Relaxed structures: Fd-3m Ti2C(100) on P63/mmc Os(10-10)

2 cells of Ti2C(100) on 6 of Os(10-10), with [010] along [1-210]; the film is strained by +0.2% and −5.0% in the plane and +2.7% along its normal. The learned potential PET-MAD placed the film on the substrate, for up to three pairs of terminations. DFT then relaxed up to 6 Å on each side of the interface, with the rest of the substrate held and the rest of the film rigid, and the same atoms of each slab alone.

The interface (24 C, 60 Os and 48 Ti atoms), relaxed in r2SCAN+rVV10:
132
Lattice="8.1854 0 0 0 8.6295 0 0 0 38.4" pbc="T T F"
Os 0.004 3.238 7.598
Os 2.732 3.238 7.598
Os 5.461 3.238 7.598
Os 0.004 7.552 7.598
Os 2.732 7.552 7.598
Os 5.461 7.552 7.598
Os 1.367 1.079 8.26
Os 4.096 1.079 8.26
Os 6.824 1.079 8.26
Os 1.367 5.394 8.26
Os 4.096 5.394 8.26
Os 6.824 5.394 8.26
Os 1.366 3.235 9.82
Os 4.094 3.235 9.82
Os 6.823 3.235 9.82
Os 1.366 7.55 9.82
Os 4.094 7.55 9.82
Os 6.823 7.55 9.82
Os 0.001 1.079 10.605
Os 2.729 1.079 10.605
Os 5.458 1.079 10.605
Os 0.001 5.394 10.605
Os 2.729 5.394 10.605
Os 5.458 5.394 10.605
Os 0 3.236 12.208
Os 2.728 3.236 12.208
Os 5.457 3.236 12.208
Os 0 7.551 12.208
Os 2.728 7.551 12.208
Os 5.457 7.551 12.208
Os 1.363 1.079 13.006
Os 4.083 1.078 12.984
Os 6.832 1.079 12.986
Os 1.364 5.392 13.002
Os 4.083 5.393 12.991
Os 6.832 5.393 12.989
Os 4.066 3.236 14.546
Os 6.842 7.546 14.547
Os 1.358 3.244 14.634
Os 6.841 3.239 14.557
Os 1.368 7.543 14.623
Os 4.074 7.549 14.552
Os 5.457 1.082 15.248
Os 5.456 5.394 15.282
Os 0.014 1.081 15.396
Os 2.714 1.087 15.386
Os 0.002 5.396 15.387
Os 2.724 5.386 15.385
Os 5.471 3.227 16.824
Os 5.441 7.566 16.845
Os 2.73 7.535 16.944
Os 8.177 3.25 16.983
Os 2.734 3.251 16.979
Os 8.182 7.542 16.954
Os 6.734 1.035 17.625
Os 4.166 1.093 17.616
Os 4.174 5.369 17.654
Os 6.729 5.439 17.673
Os 1.366 1.079 17.769
Os 1.367 5.392 17.836
Ti 5.516 3.252 19.386
C 5.458 5.365 19.502
Ti 1.361 7.565 19.521
Ti 5.416 7.454 19.593
C 1.391 1.034 19.825
Ti 1.391 3.135 19.784
Ti 7.729 5.278 19.843
Ti 3.466 0.978 19.872
Ti 7.52 1.12 19.93
C 7.511 3.224 19.939
Ti 3.256 5.425 19.911
C 3.323 7.53 19.928
Ti 5.527 5.405 21.731
Ti 1.432 1.098 21.904
C 5.536 7.484 21.895
C 7.561 1.023 22.04
Ti 7.536 3.107 21.985
C 1.42 3.175 21.99
C 3.493 5.334 22.023
Ti 3.477 7.415 21.964
Ti 5.503 0.944 22.113
Ti 3.494 3.24 22.075
Ti 1.41 5.275 22.133
Ti 7.582 7.546 22.072
Ti 7.581 0.931 24.143
Ti 1.415 3.222 24.122
Ti 3.51 5.253 24.129
Ti 5.501 7.521 24.09
C 5.518 0.987 24.22
C 3.472 3.16 24.197
C 1.436 5.314 24.225
C 7.56 7.468 24.194
Ti 3.453 1.062 24.289
Ti 5.534 3.091 24.302
Ti 7.54 5.378 24.279
Ti 1.44 7.411 24.302
Ti 5.537 1.064 26.322
Ti 3.441 3.088 26.323
Ti 1.444 5.379 26.322
Ti 7.534 7.403 26.323
C 3.467 0.999 26.421
C 5.512 3.15 26.422
C 7.56 5.314 26.421
C 1.419 7.465 26.422
Ti 1.395 0.926 26.499
Ti 7.583 3.226 26.5
Ti 5.488 5.24 26.499
Ti 3.49 7.541 26.5
Ti 3.492 0.929 28.544
Ti 5.484 3.225 28.546
Ti 7.585 5.244 28.544
Ti 1.391 7.54 28.546
C 1.415 1.003 28.604
C 7.563 3.152 28.605
C 5.507 5.317 28.604
C 3.471 7.467 28.605
Ti 7.522 1.06 28.653
Ti 1.458 3.099 28.657
Ti 3.43 5.375 28.653
Ti 5.551 7.414 28.657
Ti 5.51 0.905 30.717
Ti 1.414 1.075 30.684
Ti 7.562 3.081 30.685
Ti 3.468 3.252 30.725
Ti 1.417 5.22 30.717
Ti 5.507 5.389 30.684
Ti 3.469 7.396 30.685
Ti 7.561 7.567 30.725
C 7.545 1.004 30.877
C 1.433 3.148 30.878
C 3.453 5.319 30.877
C 5.525 7.463 30.878

The strained slab of Fd-3m Ti2C(100) alone (24 C and 48 Ti atoms), relaxed in r2SCAN+rVV10:
72
Lattice="8.1854 0 0 0 8.6295 0 0 0 25.6" pbc="T T F"
C 1.43 1.007 7.209
C 7.539 3.158 7.209
C 5.522 5.322 7.209
C 3.446 7.473 7.209
Ti 3.454 0.894 7.395
Ti 7.554 1.089 7.412
Ti 1.415 3.076 7.412
Ti 5.515 3.271 7.395
Ti 7.547 5.209 7.395
Ti 3.461 5.404 7.412
Ti 5.508 7.39 7.412
Ti 1.422 7.586 7.395
Ti 1.446 1.051 9.406
Ti 7.523 3.114 9.406
Ti 5.538 5.366 9.406
Ti 3.431 7.429 9.406
C 7.561 1.016 9.498
C 1.408 3.149 9.497
C 3.468 5.331 9.498
C 5.501 7.464 9.497
Ti 5.495 0.929 9.551
Ti 3.474 3.236 9.551
Ti 1.402 5.244 9.551
Ti 7.567 7.551 9.551
Ti 7.569 0.939 11.6
Ti 1.4 3.226 11.6
Ti 3.477 5.253 11.6
Ti 5.493 7.541 11.6
C 5.508 1.003 11.682
C 3.461 3.161 11.682
C 1.415 5.318 11.682
C 7.554 7.476 11.682
Ti 3.449 1.07 11.782
Ti 5.52 3.094 11.783
Ti 7.542 5.385 11.782
Ti 1.427 7.409 11.783
Ti 5.532 1.07 13.806
Ti 3.437 3.094 13.806
Ti 1.44 5.385 13.806
Ti 7.529 7.409 13.806
C 3.463 1.005 13.904
C 5.508 3.156 13.906
C 7.555 5.32 13.904
C 1.415 7.471 13.906
Ti 1.391 0.932 13.982
Ti 7.579 3.232 13.984
Ti 5.483 5.246 13.982
Ti 3.486 7.547 13.984
Ti 3.488 0.935 16.028
Ti 5.479 3.231 16.029
Ti 7.58 5.25 16.028
Ti 1.387 7.546 16.029
C 1.41 1.009 16.088
Ti 7.518 1.066 16.137
Ti 1.454 3.105 16.14
C 7.559 3.158 16.088
C 5.503 5.323 16.088
Ti 3.425 5.381 16.137
Ti 5.547 7.42 16.14
C 3.466 7.473 16.088
Ti 5.506 0.911 18.2
Ti 1.41 1.081 18.168
Ti 7.558 3.087 18.169
Ti 3.463 3.258 18.208
Ti 1.413 5.226 18.2
Ti 5.503 5.395 18.168
Ti 3.465 7.402 18.169
Ti 7.556 7.573 18.208
C 7.541 1.01 18.36
C 1.428 3.154 18.362
C 3.448 5.325 18.36
C 5.521 7.469 18.362
